Relaxed structures: P63/mmc InGaO3(11-20) on F-43m InP(110)

1 cell of InGaO3(11-20) on 3 of InP(110), with [1-100] along [001]; the film is strained by +3.8% and +2.3% in the plane and −2.4% along its normal. The learned potential PET-MAD placed the film on the substrate, for up to three pairs of terminations. DFT then relaxed up to 6 Å on each side of the interface, with the rest of the substrate held and the rest of the film rigid, and the same atoms of each slab alone.

The interface (22 Ga, 55 In, 66 O and 33 P atoms), relaxed in r2SCAN+rVV10:
176
Lattice="0 5.886 0 -12.4861 0 0 0 0 53.76" pbc="T T F"
P -10.407 4.235 7.149
P -6.245 4.235 7.149
P -2.083 4.235 7.149
In -8.327 5.468 7.809
In -4.165 5.468 7.809
In -0.003 5.468 7.809
In -10.403 2.93 9.369
In -6.24 2.93 9.369
In -2.079 2.93 9.369
P -12.484 1.466 9.469
P -8.322 1.466 9.469
P -4.16 1.466 9.469
P -10.404 4.383 11.503
P -6.242 4.383 11.503
P -2.08 4.383 11.503
In -12.484 5.865 11.563
In -8.322 5.865 11.563
In -4.16 5.865 11.563
P -8.324 1.472 13.609
P -4.162 1.472 13.609
P 0 1.472 13.609
In -10.405 2.943 13.609
In -6.243 2.943 13.609
In -2.081 2.943 13.609
In -8.324 0 15.69
In -4.162 0 15.69
In 0 0 15.69
P -10.405 4.415 15.69
P -6.243 4.415 15.69
P -2.081 4.415 15.69
P -8.324 1.472 17.771
P -4.162 1.472 17.771
P 0 1.472 17.771
In -10.405 2.943 17.771
In -6.243 2.943 17.771
In -2.081 2.943 17.771
In -8.324 0 19.852
In -4.162 0 19.852
In 0 0 19.852
P -10.405 4.415 19.852
P -6.243 4.415 19.852
P -2.081 4.415 19.852
P -8.324 1.472 21.933
P -4.162 1.472 21.933
P 0 1.472 21.933
In -10.405 2.943 21.933
In -6.243 2.943 21.933
In -2.081 2.943 21.933
In -12.47 0.037 24.044
P -10.423 4.397 24.042
P -6.238 4.412 24.013
P -2.059 4.437 23.985
In -8.35 5.859 23.992
In -4.143 5.874 24.001
P -8.374 1.495 26.041
In -6.208 2.792 25.988
P -4.086 1.435 26.087
P -0.032 1.553 26.112
In -2.093 3.048 26.108
In -10.439 3.006 26.201
P -6.125 4.34 27.981
In -8.091 0.003 28.052
In -0.199 0.005 28.105
In -4.01 5.71 28.063
P -10.424 4.683 28.165
P -2.02 4.147 28.355
O -7.323 1.214 29.582
O -4.017 0.634 30.007
O -0.547 0.575 30.141
O -10.502 1.65 30.303
In -6.2 3.492 30.281
In -11.172 3.635 30.306
Ga -2.302 0.38 30.64
Ga -8.716 1.707 30.614
O -8.325 3.509 30.739
O -2.503 4.766 31.618
O -4.902 2.745 31.673
O -0.068 2.949 31.815
In -5.239 0.732 31.908
In -11.668 0.827 31.902
O -10.495 4.8 31.941
O -6.474 4.917 31.93
Ga -1.923 3.156 32.132
Ga -8.485 4.76 32.102
O -8.525 0.739 32.171
O -2.4 1.398 32.251
O -0.227 5.741 33.495
Ga -2.308 5.753 33.533
O -10.552 1.83 33.587
In -5.421 3.71 33.575
In -11.601 3.766 33.636
O -4.308 5.668 33.585
Ga -8.474 1.786 33.705
O -6.496 1.781 33.659
O -8.503 3.704 33.656
O -2.162 3.863 33.84
O -8.508 0.723 35.245
In -11.628 0.773 35.242
In -5.385 0.773 35.241
O -2.262 0.821 35.241
O -4.287 2.742 35.242
O -0.24 2.708 35.242
Ga -2.264 2.751 35.241
O -10.532 4.724 35.243
Ga -8.508 4.678 35.245
O -6.483 4.691 35.241
Ga -8.508 1.735 36.866
O -6.483 1.748 36.862
O -10.532 1.781 36.864
In -11.628 3.716 36.863
O -8.508 3.666 36.866
In -5.385 3.716 36.862
O -2.262 3.764 36.862
O -4.287 5.685 36.863
Ga -2.264 5.694 36.862
O -0.24 5.651 36.863
O -8.508 0.723 38.487
In -11.628 0.773 38.484
In -5.385 0.773 38.483
O -2.262 0.821 38.483
O -4.287 2.742 38.484
O -0.24 2.708 38.484
Ga -2.264 2.751 38.483
O -10.532 4.724 38.485
Ga -8.508 4.678 38.487
O -6.483 4.691 38.483
Ga -8.508 1.735 40.108
O -6.483 1.748 40.104
O -10.532 1.781 40.106
In -11.628 3.716 40.105
O -8.508 3.666 40.108
In -5.385 3.716 40.104
O -2.262 3.764 40.104
O -4.287 5.685 40.105
Ga -2.264 5.694 40.104
O -0.24 5.651 40.105
O -8.508 0.723 41.729
In -11.628 0.773 41.726
In -5.385 0.773 41.725
O -2.262 0.821 41.725
O -4.287 2.742 41.726
O -0.24 2.708 41.726
Ga -2.264 2.751 41.725
O -10.532 4.724 41.727
Ga -8.508 4.678 41.729
O -6.483 4.691 41.725
Ga -8.519 1.788 43.306
O -6.495 1.762 43.318
In -11.671 3.729 43.309
In -5.427 3.701 43.313
Ga -2.275 5.643 43.304
O -0.252 5.664 43.318
O -10.533 1.81 43.358
O -8.456 3.724 43.373
O -2.209 3.707 43.369
O -4.29 5.625 43.356
O -4.282 2.568 44.801
O -10.526 4.858 44.803
O -2.177 0.705 44.951
O -8.416 0.839 44.952
Ga -2.219 2.609 44.968
O -0.19 2.679 45.025
O -6.434 4.749 45.028
Ga -8.465 4.82 44.971
In -11.67 0.767 45.069
In -5.428 0.776 45.068
Ga -8.456 2.129 46.354
In -11.291 3.721 46.419
In -5.043 3.708 46.418
Ga -2.211 5.3 46.353
O -6.518 2.102 46.547
O -2.572 3.502 46.543
O -8.816 3.926 46.544
O -0.275 5.325 46.546
O -10.397 1.825 46.609
O -4.152 5.604 46.608

The strained slab of P63/mmc InGaO3(11-20) alone (22 Ga, 22 In and 66 O atoms), relaxed in r2SCAN+rVV10:
110
Lattice="0 5.886 0 -12.4861 0 0 0 0 30.24" pbc="T T F"
O -10.387 1.846 7.015
O -4.145 5.6 7.014
O -6.517 2.101 7.056
O -2.538 3.511 7.062
O -8.784 3.934 7.066
O -0.273 5.345 7.056
In -11.305 3.732 7.192
In -5.063 3.714 7.19
Ga -8.453 2.141 7.261
Ga -2.208 5.305 7.259
In -11.669 0.779 8.542
In -5.426 0.782 8.541
Ga -2.215 2.619 8.635
O -0.185 2.692 8.584
Ga -8.461 4.828 8.639
O -6.43 4.755 8.582
O -2.164 0.717 8.652
O -8.408 0.844 8.655
O -4.275 2.583 8.791
O -10.519 4.865 8.793
O -10.517 1.814 10.248
O -8.453 3.733 10.237
O -2.205 3.715 10.233
O -4.274 5.639 10.248
Ga -8.51 1.794 10.302
O -6.489 1.774 10.286
In -11.658 3.737 10.298
In -5.415 3.712 10.291
Ga -2.266 5.654 10.299
O -0.246 5.671 10.285
O -8.499 0.732 11.882
In -11.62 0.783 11.879
In -5.377 0.783 11.878
O -2.254 0.831 11.878
O -0.232 2.718 11.879
O -4.279 2.751 11.878
Ga -2.256 2.761 11.877
O -10.523 4.734 11.88
Ga -8.5 4.687 11.882
O -6.475 4.701 11.878
Ga -8.5 1.744 13.503
O -10.523 1.791 13.501
O -6.475 1.758 13.499
In -11.62 3.726 13.499
O -8.499 3.675 13.503
In -5.377 3.726 13.499
O -2.254 3.774 13.499
O -4.279 5.694 13.499
Ga -2.256 5.704 13.498
O -0.232 5.661 13.5
O -8.499 0.732 15.124
In -11.62 0.783 15.12
In -5.377 0.783 15.12
O -2.254 0.831 15.12
O -0.232 2.718 15.121
O -4.279 2.751 15.12
Ga -2.256 2.761 15.119
O -10.523 4.734 15.122
Ga -8.5 4.687 15.124
O -6.475 4.701 15.12
Ga -8.5 1.744 16.745
O -10.523 1.791 16.742
O -6.475 1.758 16.741
In -11.62 3.726 16.741
O -8.499 3.675 16.745
In -5.377 3.726 16.741
O -2.254 3.774 16.741
O -4.279 5.694 16.741
Ga -2.256 5.704 16.74
O -0.232 5.661 16.742
O -8.499 0.732 18.366
In -11.62 0.783 18.362
In -5.377 0.783 18.362
O -2.254 0.831 18.362
O -0.232 2.718 18.363
O -4.279 2.751 18.362
Ga -2.256 2.761 18.361
O -10.523 4.734 18.363
Ga -8.5 4.687 18.366
O -6.475 4.701 18.362
Ga -8.511 1.797 19.942
In -11.662 3.739 19.945
In -5.419 3.71 19.95
Ga -2.267 5.653 19.94
O -10.524 1.819 19.994
O -6.486 1.772 19.954
O -8.448 3.734 20.01
O -2.201 3.716 20.006
O -4.281 5.635 19.992
O -0.243 5.674 19.955
O -4.274 2.578 21.438
O -10.517 4.868 21.439
O -2.169 0.714 21.588
O -8.408 0.849 21.589
Ga -2.21 2.619 21.604
Ga -8.456 4.83 21.608
In -11.662 0.777 21.705
In -5.42 0.785 21.705
O -0.182 2.689 21.661
O -6.425 4.759 21.664
Ga -8.447 2.139 22.99
Ga -2.203 5.309 22.989
In -11.282 3.731 23.055
In -5.035 3.718 23.055
O -10.389 1.835 23.246
O -6.51 2.112 23.184
O -2.563 3.512 23.179
O -8.807 3.935 23.18
O -0.267 5.335 23.182
O -4.144 5.614 23.244
